Relaxed structures from a DFT study of Sb on Mo's site in free-standing monolayer 2H-MoS2

They can include metastable forms and reference structures, such as a clean host or a free molecule. Learned potentials proposed many of the starting structures, and made any amorphous part.

A slab (Mo35S72Sb, charge -1), relaxed in HSE06:
108
Lattice="18.902 0 0 -9.451 16.3696 0 0 0 19" pbc="T T F"
S -1.591 4.616 7.938
S 1.592 4.614 7.938
S -3.151 7.297 7.947
S 3.152 7.296 7.948
S -4.707 9.992 7.947
S -1.569 10.007 7.948
S 1.569 10.007 7.948
S 4.708 9.991 7.947
S -6.249 12.683 7.937
S 0 12.725 7.948
S 6.251 12.684 7.937
S -4.659 15.44 7.938
S 4.658 15.44 7.937
S -1.556 15.45 7.947
S 1.556 15.45 7.947
S 3.171 1.831 7.968
S 6.316 1.817 7.956
S 9.451 1.818 7.953
S 12.587 1.817 7.955
S 15.732 1.83 7.968
S -0.001 1.964 7.961
S 7.878 4.548 7.954
S 11.024 4.548 7.954
S 4.732 4.56 7.956
S 14.171 4.561 7.955
S 0.001 7.299 7.952
S 6.301 7.275 7.953
S 9.451 7.273 7.954
S 12.602 7.275 7.953
S 7.867 9.991 7.955
S 11.036 9.991 7.955
S -3.129 12.72 7.952
S 3.129 12.719 7.951
S 9.452 12.708 7.968
S -7.748 15.385 7.958
S 7.751 15.389 7.961
Sb 0.006 -0.001 9.498
Mo 4.743 2.738 9.501
Mo 7.883 2.729 9.501
Mo 11.02 2.729 9.5
Mo 14.16 2.738 9.5
Mo -1.631 2.838 9.5
Mo 1.633 2.835 9.5
Mo -3.155 5.496 9.501
Mo 0 5.492 9.501
Mo 3.155 5.495 9.501
Mo 6.306 5.461 9.501
Mo 9.451 5.456 9.501
Mo 12.597 5.461 9.501
Mo -4.721 8.187 9.501
Mo -1.576 8.2 9.501
Mo 1.577 8.2 9.501
Mo 4.722 8.187 9.501
Mo 7.874 8.178 9.501
Mo 11.029 8.178 9.501
Mo -6.268 10.889 9.5
Mo -3.137 10.904 9.501
Mo 0 10.913 9.501
Mo 3.138 10.904 9.5
Mo 6.269 10.889 9.5
Mo 9.452 10.893 9.5
Mo -7.81 13.537 9.499
Mo 7.812 13.538 9.499
Mo -4.694 13.623 9.5
Mo -1.561 13.634 9.501
Mo 1.561 13.634 9.5
Mo 4.695 13.623 9.5
Mo -6.178 16.365 9.5
Mo -3.114 16.353 9.501
Mo 0 16.364 9.501
Mo 3.114 16.353 9.5
Mo 6.178 16.364 9.499
S 3.171 1.83 11.032
S 6.316 1.817 11.046
S 9.451 1.818 11.049
S 12.587 1.817 11.045
S 15.732 1.83 11.031
S -0.001 1.963 11.038
S 7.878 4.548 11.048
S 11.025 4.548 11.048
S 4.732 4.56 11.046
S 14.171 4.56 11.045
S 0.001 7.299 11.05
S 6.301 7.275 11.049
S 9.451 7.273 11.048
S 12.602 7.275 11.049
S 7.867 9.992 11.045
S 11.035 9.992 11.045
S -3.129 12.72 11.05
S 3.13 12.72 11.049
S 9.451 12.708 11.031
S -7.748 15.386 11.04
S 7.751 15.389 11.037
S -1.591 4.615 11.063
S 1.592 4.613 11.063
S -3.151 7.297 11.054
S 3.152 7.296 11.054
S -4.707 9.992 11.054
S -1.569 10.007 11.054
S 1.57 10.007 11.054
S 4.708 9.992 11.054
S -6.25 12.684 11.063
S 0 12.725 11.053
S 6.251 12.684 11.062
S -4.659 15.44 11.063
S 4.659 15.44 11.062
S -1.556 15.45 11.054
S 1.556 15.45 11.054

A slab (Mo35S72Sb, charge -2, net moment 1 μB), relaxed in HSE06:
108
Lattice="18.902 0 0 -9.451 16.3696 0 0 0 19" pbc="T T F"
S 0.001 2.001 7.911
S -1.586 4.612 7.937
S 1.588 4.611 7.938
S -3.149 7.296 7.943
S 0.001 7.303 7.944
S 3.151 7.296 7.944
S 12.603 7.276 7.95
S -4.707 9.994 7.944
S -1.568 10.008 7.943
S 1.57 10.007 7.944
S 4.709 9.993 7.946
S -6.25 12.689 7.94
S -3.125 12.718 7.946
S 0.001 12.724 7.945
S 3.127 12.717 7.947
S 6.251 12.688 7.942
S -7.715 15.367 7.911
S -4.662 15.437 7.939
S -1.557 15.449 7.945
S 1.558 15.449 7.945
S 4.663 15.436 7.94
S 7.718 15.367 7.913
S 3.157 1.821 7.97
S 6.31 1.815 7.954
S 9.452 1.817 7.951
S 12.593 1.814 7.953
S 15.747 1.821 7.969
S 7.877 4.547 7.951
S 11.026 4.547 7.951
S 4.728 4.556 7.953
S 14.176 4.556 7.952
S 6.301 7.276 7.952
S 9.451 7.275 7.952
S 7.869 9.998 7.956
S 11.034 9.998 7.954
S 9.451 12.725 7.972
Sb 0.005 -0.001 9.5
Mo 4.737 2.734 9.498
Mo 7.881 2.728 9.497
Mo 11.023 2.728 9.497
Mo 14.167 2.734 9.497
Mo -1.618 2.832 9.497
Mo 1.62 2.831 9.498
Mo -3.152 5.496 9.495
Mo 0.001 5.5 9.496
Mo 3.154 5.495 9.497
Mo 6.304 5.46 9.498
Mo 9.452 5.456 9.497
Mo 12.6 5.46 9.496
Mo -4.719 8.188 9.496
Mo -1.574 8.202 9.495
Mo 1.576 8.201 9.496
Mo 4.721 8.187 9.498
Mo 7.875 8.18 9.499
Mo 11.029 8.181 9.498
Mo -6.267 10.89 9.498
Mo -3.135 10.904 9.497
Mo 0.001 10.913 9.497
Mo 3.136 10.904 9.499
Mo 6.268 10.89 9.5
Mo 9.452 10.901 9.5
Mo -7.808 13.551 9.5
Mo -4.687 13.619 9.498
Mo -1.56 13.632 9.497
Mo 1.561 13.632 9.498
Mo 4.688 13.618 9.5
Mo 7.809 13.551 9.502
Mo -6.188 16.356 9.499
Mo -3.114 16.352 9.498
Mo 0.001 16.362 9.498
Mo 3.115 16.352 9.498
Mo 6.19 16.355 9.499
S 3.157 1.822 11.027
S 6.311 1.815 11.042
S 9.452 1.817 11.044
S 12.593 1.815 11.042
S 15.746 1.823 11.026
S 7.877 4.547 11.044
S 11.027 4.547 11.043
S 4.727 4.556 11.042
S 14.176 4.557 11.04
S -3.149 7.296 11.048
S 0.001 7.303 11.048
S 3.15 7.295 11.05
S 6.3 7.275 11.045
S 9.452 7.274 11.044
S 12.604 7.275 11.043
S -4.706 9.993 11.05
S -1.568 10.006 11.049
S 7.869 9.996 11.044
S 11.035 9.997 11.043
S -3.125 12.717 11.049
S 9.452 12.724 11.03
S 0 2.003 11.086
S -1.586 4.614 11.055
S 1.588 4.613 11.056
S 1.569 10.006 11.05
S 4.707 9.992 11.052
S -6.248 12.688 11.058
S 0 12.723 11.05
S 3.126 12.717 11.051
S 6.25 12.688 11.06
S -7.715 15.368 11.089
S -4.661 15.437 11.058
S -1.556 15.449 11.05
S 1.557 15.449 11.051
S 4.662 15.437 11.059
S 7.718 15.369 11.088

A slab (Mo35S72Sb, charge +2, net moment 1 μB), relaxed in rev-vdW-DF2:
108
Lattice="19.0201 0 0 -9.5101 16.4719 0 0 0 19" pbc="T T F"
S 3.181 1.837 7.946
S 6.359 1.834 7.927
S 9.51 1.834 7.926
S 12.664 1.836 7.93
S -0.01 2.016 7.928
S 4.769 4.583 7.929
S 7.931 4.578 7.928
S 11.091 4.578 7.928
S 14.252 4.586 7.93
S -1.606 4.666 7.907
S 1.604 4.654 7.909
S -3.176 7.342 7.924
S 0.002 7.348 7.928
S 3.179 7.338 7.924
S 6.346 7.318 7.924
S 9.51 7.315 7.928
S 12.677 7.319 7.925
S -4.739 10.049 7.925
S 11.101 10.048 7.928
S -1.578 10.068 7.923
S 1.583 10.067 7.923
S 4.744 10.05 7.925
S 7.926 10.051 7.93
S -6.276 12.75 7.912
S -3.142 12.795 7.927
S 0.002 12.804 7.924
S 3.147 12.796 7.929
S 6.282 12.756 7.911
S 9.509 12.798 7.946
S -7.758 15.461 7.929
S -4.669 15.531 7.911
S 4.666 15.53 7.908
S 7.758 15.473 7.928
S -1.562 15.551 7.925
S 1.564 15.552 7.925
S 15.843 1.834 7.951
Mo 9.511 0.004 9.5
Mo 7.934 2.748 9.499
Mo 11.086 2.749 9.5
Mo 4.776 2.751 9.499
Mo 14.249 2.754 9.5
Mo -1.629 2.891 9.5
Mo 1.635 2.873 9.499
Mo -3.184 5.524 9.499
Mo -0.001 5.526 9.499
Mo 3.184 5.519 9.498
Mo 6.347 5.496 9.498
Mo 9.511 5.49 9.499
Mo 12.673 5.497 9.499
Mo 1.591 8.249 9.498
Mo 4.762 8.232 9.498
Mo 7.924 8.227 9.499
Mo 11.097 8.227 9.499
Mo 14.262 8.233 9.499
Mo -1.587 8.25 9.499
Mo -6.318 10.951 9.5
Mo -3.157 10.97 9.499
Mo 0.003 10.979 9.499
Mo 3.162 10.97 9.499
Mo 6.323 10.955 9.499
Mo 9.515 10.96 9.5
Mo -7.833 13.621 9.5
Mo 7.84 13.62 9.5
Mo -4.717 13.705 9.5
Mo -1.569 13.72 9.499
Mo 1.571 13.721 9.5
Mo 4.723 13.709 9.5
Mo -6.202 16.443 9.5
Mo 6.192 16.437 9.5
Sb -9.505 16.468 9.5
Mo -3.132 16.468 9.499
Mo 3.134 16.468 9.501
S 15.843 1.835 11.05
S 3.181 1.839 11.053
S 6.359 1.834 11.071
S 9.51 1.835 11.073
S 12.664 1.837 11.07
S -0.009 2.016 11.071
S 4.769 4.583 11.068
S 7.93 4.579 11.069
S 11.09 4.579 11.07
S 14.252 4.586 11.069
S -1.606 4.666 11.092
S 1.605 4.654 11.088
S -3.176 7.342 11.074
S 0.002 7.348 11.069
S 3.179 7.338 11.072
S 6.346 7.317 11.073
S 9.51 7.315 11.07
S 12.677 7.319 11.073
S -4.739 10.049 11.074
S 4.744 10.049 11.073
S 7.925 10.05 11.069
S 11.101 10.048 11.071
S -1.577 10.068 11.074
S 1.583 10.067 11.074
S -6.275 12.75 11.088
S -3.141 12.795 11.072
S 0.002 12.804 11.075
S 3.147 12.796 11.071
S 6.282 12.756 11.089
S 9.509 12.798 11.055
S -7.758 15.461 11.072
S -4.668 15.531 11.088
S 4.666 15.53 11.093
S 7.758 15.473 11.072
S -1.562 15.551 11.074
S 1.563 15.552 11.075

A slab (Mo35S72Sb, charge +1, net moment 2 μB), relaxed in rev-vdW-DF2:
108
Lattice="19.0201 0 0 -9.5101 16.4719 0 0 0 19" pbc="T T F"
S 6.356 1.835 7.933
S 9.511 1.835 7.929
S 12.666 1.834 7.932
S 0.002 2.023 7.93
S 4.767 4.588 7.933
S 7.93 4.579 7.931
S 11.092 4.579 7.931
S 14.256 4.587 7.932
S -1.603 4.664 7.912
S 1.607 4.663 7.913
S -3.175 7.344 7.926
S 3.177 7.344 7.926
S 6.344 7.32 7.93
S 9.511 7.317 7.931
S 12.678 7.32 7.929
S 0.001 7.352 7.93
S -4.738 10.05 7.926
S -1.579 10.07 7.926
S 1.58 10.07 7.926
S 4.739 10.05 7.926
S 7.922 10.052 7.932
S 11.1 10.053 7.932
S -6.273 12.752 7.911
S -3.142 12.797 7.929
S 0 12.805 7.926
S 3.143 12.796 7.929
S 6.274 12.75 7.912
S -7.758 15.463 7.93
S -4.668 15.532 7.912
S 4.669 15.531 7.912
S 7.76 15.461 7.932
S -1.562 15.551 7.926
S 1.563 15.551 7.926
S 3.183 1.838 7.95
S 15.842 1.836 7.95
S 9.511 12.802 7.95
Sb 0.004 0.003 9.498
Mo 9.511 0.002 9.5
Mo 7.934 2.749 9.501
Mo 11.089 2.749 9.501
Mo 4.772 2.755 9.501
Mo 14.251 2.754 9.5
Mo -1.627 2.881 9.5
Mo 1.631 2.88 9.5
Mo -3.181 5.529 9.501
Mo 0.001 5.534 9.501
Mo 3.184 5.53 9.501
Mo 6.348 5.496 9.501
Mo 9.511 5.491 9.501
Mo 12.675 5.496 9.501
Mo -4.756 8.236 9.501
Mo 4.757 8.236 9.501
Mo 7.925 8.229 9.501
Mo 11.097 8.229 9.501
Mo -1.587 8.253 9.501
Mo 1.589 8.253 9.501
Mo -6.313 10.953 9.5
Mo -3.157 10.971 9.501
Mo 0 10.982 9.501
Mo 3.158 10.971 9.501
Mo 6.314 10.952 9.5
Mo 9.51 10.965 9.5
Mo -7.829 13.623 9.499
Mo 7.829 13.622 9.499
Mo -4.717 13.706 9.5
Mo -1.569 13.722 9.5
Mo 1.57 13.722 9.5
Mo 4.717 13.705 9.5
Mo -6.201 16.445 9.499
Mo 6.202 16.441 9.499
Mo -3.13 16.465 9.5
Mo 3.132 16.464 9.5
S 3.182 1.837 11.05
S 15.842 1.836 11.049
S 9.511 12.802 11.049
S 6.356 1.834 11.068
S 9.511 1.835 11.072
S 12.667 1.834 11.068
S 0.002 2.022 11.069
S 4.767 4.587 11.069
S 7.93 4.579 11.071
S 11.093 4.578 11.07
S 14.256 4.586 11.068
S -1.603 4.663 11.089
S 1.607 4.663 11.088
S -3.175 7.344 11.075
S 3.177 7.344 11.076
S 6.344 7.32 11.072
S 9.511 7.317 11.07
S 12.678 7.32 11.072
S 0.001 7.352 11.072
S -4.738 10.051 11.075
S -1.579 10.07 11.076
S 1.58 10.07 11.076
S 4.739 10.051 11.075
S 7.922 10.053 11.068
S 11.1 10.053 11.068
S -6.274 12.752 11.088
S -3.143 12.797 11.071
S 0 12.806 11.075
S 3.144 12.796 11.072
S 6.275 12.751 11.088
S -7.759 15.462 11.068
S -4.669 15.532 11.088
S 4.67 15.531 11.088
S 7.76 15.461 11.066
S -1.562 15.551 11.075
S 1.563 15.551 11.075

A slab (Mo35S72Sb, net moment 1 μB), relaxed in rev-vdW-DF2:
108
Lattice="19.0201 0 0 -9.5101 16.4719 0 0 0 19" pbc="T T F"
S 6.353 1.83 7.933
S 9.51 1.831 7.931
S 12.667 1.83 7.933
S -0.002 2.015 7.939
S 4.762 4.582 7.935
S 7.927 4.576 7.932
S 11.093 4.576 7.932
S 14.258 4.582 7.935
S -1.603 4.666 7.91
S 1.602 4.662 7.912
S -3.176 7.345 7.926
S 3.175 7.344 7.926
S 6.342 7.319 7.931
S 9.51 7.316 7.931
S 12.678 7.319 7.931
S 0 7.353 7.929
S -4.74 10.053 7.925
S -1.58 10.07 7.926
S 1.58 10.069 7.926
S 4.74 10.053 7.925
S 7.918 10.051 7.934
S 11.102 10.051 7.933
S -6.291 12.76 7.92
S -3.145 12.794 7.929
S 0 12.802 7.926
S 3.145 12.793 7.929
S 6.291 12.761 7.92
S 9.509 12.784 7.941
S -7.752 15.477 7.927
S -4.665 15.527 7.914
S -1.562 15.547 7.926
S 1.561 15.546 7.926
S 4.662 15.525 7.913
S 7.75 15.478 7.927
S 3.172 1.835 7.955
S 15.851 1.833 7.957
Mo 4.769 2.748 9.5
Mo 7.931 2.747 9.5
Mo 11.09 2.746 9.5
Mo 14.253 2.748 9.5
Mo -1.622 2.888 9.5
Mo 1.626 2.883 9.5
Mo -3.18 5.531 9.5
Mo -0.001 5.537 9.5
Mo 3.179 5.53 9.5
Mo 6.344 5.494 9.5
Mo 9.51 5.489 9.5
Mo 12.676 5.494 9.5
Mo -4.755 8.238 9.5
Mo 4.755 8.237 9.5
Mo 7.924 8.227 9.5
Mo 11.096 8.227 9.5
Mo -1.588 8.253 9.5
Mo 1.588 8.253 9.5
Mo -6.312 10.954 9.5
Mo -3.158 10.971 9.5
Mo 0 10.98 9.5
Mo 3.158 10.97 9.5
Mo 6.312 10.954 9.5
Mo 9.511 10.959 9.5
Mo -7.869 13.628 9.5
Mo 7.869 13.626 9.5
Mo -4.716 13.704 9.5
Mo -1.57 13.717 9.5
Mo 1.569 13.717 9.5
Mo 4.715 13.704 9.5
Mo -6.204 16.431 9.5
Mo 6.2 16.427 9.5
Sb 9.511 16.421 9.5
Mo -3.127 16.46 9.5
Mo 0 16.469 9.5
Mo 3.127 16.46 9.5
S 3.172 1.835 11.045
S 15.851 1.833 11.043
S 6.353 1.83 11.068
S 9.51 1.831 11.069
S 12.668 1.83 11.067
S -0.002 2.015 11.061
S 4.762 4.582 11.065
S 7.927 4.576 11.068
S 11.093 4.576 11.068
S 14.258 4.582 11.066
S -1.603 4.666 11.09
S 1.602 4.662 11.088
S -3.176 7.345 11.074
S 3.175 7.344 11.074
S 6.342 7.319 11.07
S 9.51 7.316 11.069
S 12.678 7.319 11.069
S 0 7.353 11.071
S -4.74 10.053 11.075
S -1.58 10.069 11.074
S 1.58 10.069 11.074
S 4.74 10.053 11.075
S 7.918 10.051 11.066
S 11.102 10.051 11.067
S -6.291 12.76 11.08
S -3.145 12.794 11.072
S 0 12.802 11.075
S 3.144 12.793 11.072
S 6.291 12.761 11.08
S 9.51 12.784 11.059
S -7.752 15.477 11.073
S -4.665 15.527 11.086
S -1.562 15.547 11.074
S 1.561 15.547 11.074
S 4.662 15.525 11.088
S 7.75 15.478 11.073

A slab (Mo35S72Sb, charge -1), relaxed in rev-vdW-DF2:
108
Lattice="19.0201 0 0 -9.5101 16.4719 0 0 0 19" pbc="T T F"
S 6.352 1.828 7.936
S 9.51 1.83 7.933
S 12.669 1.828 7.935
S 0 2.013 7.932
S 4.76 4.586 7.936
S 7.927 4.576 7.934
S 11.094 4.576 7.934
S 14.261 4.586 7.935
S -1.602 4.656 7.917
S 1.603 4.654 7.917
S -3.171 7.344 7.926
S 3.172 7.344 7.926
S 6.34 7.32 7.933
S 9.51 7.319 7.934
S 12.681 7.32 7.933
S 0.001 7.351 7.93
S -4.734 10.052 7.926
S -1.578 10.069 7.927
S 1.578 10.069 7.927
S 4.735 10.052 7.926
S 7.918 10.056 7.936
S 11.103 10.057 7.936
S -6.278 12.756 7.917
S -3.143 12.796 7.93
S 0 12.803 7.927
S 3.143 12.795 7.929
S 6.279 12.756 7.916
S -7.766 15.464 7.932
S -4.678 15.532 7.917
S -1.564 15.546 7.926
S 1.563 15.546 7.926
S 4.677 15.531 7.916
S 7.768 15.466 7.933
S 3.182 1.836 7.95
S 15.84 1.836 7.95
S 9.511 12.8 7.951
Sb 0.003 0.002 9.498
Mo 7.931 2.746 9.501
Mo 11.09 2.746 9.5
Mo 4.768 2.752 9.501
Mo 14.253 2.752 9.5
Mo -1.631 2.865 9.5
Mo 1.632 2.863 9.5
Mo -3.176 5.534 9.5
Mo 0.001 5.536 9.501
Mo 3.177 5.533 9.501
Mo 6.344 5.494 9.501
Mo 9.511 5.49 9.501
Mo 12.677 5.494 9.501
Mo -4.75 8.238 9.501
Mo 4.751 8.238 9.501
Mo 7.924 8.23 9.501
Mo 11.097 8.23 9.501
Mo -1.586 8.253 9.501
Mo 1.586 8.253 9.501
Mo -6.305 10.953 9.5
Mo -3.154 10.971 9.501
Mo 0 10.981 9.501
Mo 3.155 10.971 9.501
Mo 6.306 10.953 9.5
Mo 9.51 10.967 9.5
Mo -7.843 13.626 9.5
Mo 7.844 13.627 9.499
Mo -4.715 13.703 9.5
Mo -1.569 13.718 9.501
Mo 1.569 13.718 9.5
Mo 4.715 13.703 9.5
Mo -6.213 16.453 9.5
Mo -3.129 16.455 9.501
Mo 0 16.466 9.5
Mo 3.129 16.455 9.5
Mo 6.214 16.451 9.499
S 15.841 1.835 11.048
S 9.51 12.8 11.048
S 3.181 1.835 11.05
S 6.352 1.828 11.066
S 9.511 1.83 11.068
S 12.669 1.828 11.065
S -0.001 2.012 11.067
S 4.76 4.586 11.066
S 7.927 4.576 11.068
S 11.094 4.576 11.068
S 14.261 4.585 11.065
S -1.602 4.655 11.084
S 1.602 4.653 11.084
S -3.171 7.344 11.076
S 3.172 7.344 11.076
S 6.341 7.321 11.069
S 9.511 7.319 11.068
S 12.681 7.32 11.069
S 0 7.351 11.072
S -4.735 10.052 11.075
S -1.578 10.069 11.075
S 1.579 10.069 11.075
S 4.736 10.052 11.075
S 7.918 10.057 11.065
S 11.103 10.057 11.065
S -6.279 12.756 11.084
S -3.143 12.796 11.072
S 0 12.803 11.075
S 3.144 12.796 11.071
S 6.28 12.757 11.083
S -7.767 15.464 11.067
S -4.678 15.532 11.084
S -1.563 15.546 11.075
S 1.564 15.546 11.075
S 4.678 15.531 11.083
S 7.769 15.466 11.065

A slab (Mo35S72Sb, charge -2, net moment 1 μB), relaxed in rev-vdW-DF2:
108
Lattice="19.0201 0 0 -9.5101 16.4719 0 0 0 19" pbc="T T F"
S 6.346 1.826 7.935
S 9.51 1.828 7.932
S 12.675 1.826 7.935
S 0 2.033 7.886
S -1.596 4.648 7.918
S 1.597 4.648 7.918
S 4.755 4.582 7.935
S 7.925 4.575 7.933
S 11.096 4.575 7.933
S 14.266 4.582 7.935
S -3.169 7.343 7.925
S 3.17 7.343 7.925
S 6.339 7.322 7.932
S 9.51 7.321 7.933
S 12.682 7.322 7.932
S 0 7.354 7.925
S -4.736 10.056 7.926
S -1.578 10.07 7.925
S 1.578 10.07 7.925
S 4.736 10.055 7.926
S 7.919 10.063 7.936
S 11.102 10.063 7.936
S -6.283 12.766 7.921
S -3.142 12.795 7.926
S 0 12.803 7.925
S 3.142 12.795 7.926
S 6.283 12.765 7.92
S -7.749 15.455 7.888
S -4.686 15.53 7.92
S -1.566 15.545 7.926
S 1.567 15.545 7.926
S 4.687 15.53 7.919
S 7.75 15.454 7.888
S 3.169 1.829 7.953
S 15.852 1.829 7.952
S 9.51 12.813 7.954
Sb 0 0 9.5
Mo 4.762 2.749 9.499
Mo 7.929 2.744 9.499
Mo 11.092 2.744 9.499
Mo 14.259 2.749 9.499
Mo -1.62 2.856 9.499
Mo 1.621 2.856 9.499
Mo -3.172 5.532 9.499
Mo 0.001 5.541 9.498
Mo 3.173 5.532 9.498
Mo 6.341 5.493 9.498
Mo 9.511 5.49 9.499
Mo 12.68 5.493 9.499
Mo -4.749 8.239 9.499
Mo 4.749 8.239 9.499
Mo 7.923 8.233 9.499
Mo 11.098 8.233 9.499
Mo -1.584 8.255 9.498
Mo 1.585 8.255 9.498
Mo -6.305 10.958 9.5
Mo -3.153 10.972 9.499
Mo 0 10.981 9.499
Mo 3.154 10.972 9.499
Mo 6.306 10.958 9.5
Mo 9.51 10.974 9.5
Mo -7.847 13.64 9.501
Mo 7.847 13.639 9.501
Mo -4.711 13.701 9.5
Mo -1.569 13.717 9.499
Mo 1.569 13.717 9.499
Mo 4.711 13.701 9.5
Mo -6.226 16.447 9.501
Mo 6.227 16.447 9.5
Mo -3.133 16.453 9.5
Mo 0 16.465 9.499
Mo 3.133 16.453 9.499
S 3.17 1.83 11.047
S 15.851 1.83 11.047
S 9.51 12.812 11.049
S 6.347 1.826 11.063
S 9.51 1.829 11.065
S 12.674 1.826 11.063
S 0.001 2.034 11.113
S -1.596 4.649 11.079
S 1.597 4.649 11.079
S 4.755 4.583 11.063
S 7.925 4.575 11.064
S 11.095 4.575 11.065
S 14.266 4.582 11.063
S -3.169 7.343 11.072
S 3.17 7.343 11.072
S 6.339 7.321 11.065
S 9.51 7.32 11.065
S 12.682 7.321 11.065
S 0 7.354 11.072
S -4.735 10.055 11.073
S -1.577 10.07 11.072
S 1.578 10.07 11.072
S 4.735 10.055 11.073
S 7.919 10.062 11.064
S 11.102 10.062 11.064
S -6.282 12.765 11.081
S -3.141 12.794 11.073
S 0.001 12.803 11.073
S 3.141 12.794 11.073
S 6.282 12.765 11.081
S -7.749 15.456 11.114
S -4.686 15.53 11.081
S -1.566 15.545 11.073
S 1.566 15.545 11.073
S 4.687 15.53 11.08
S 7.749 15.455 11.114
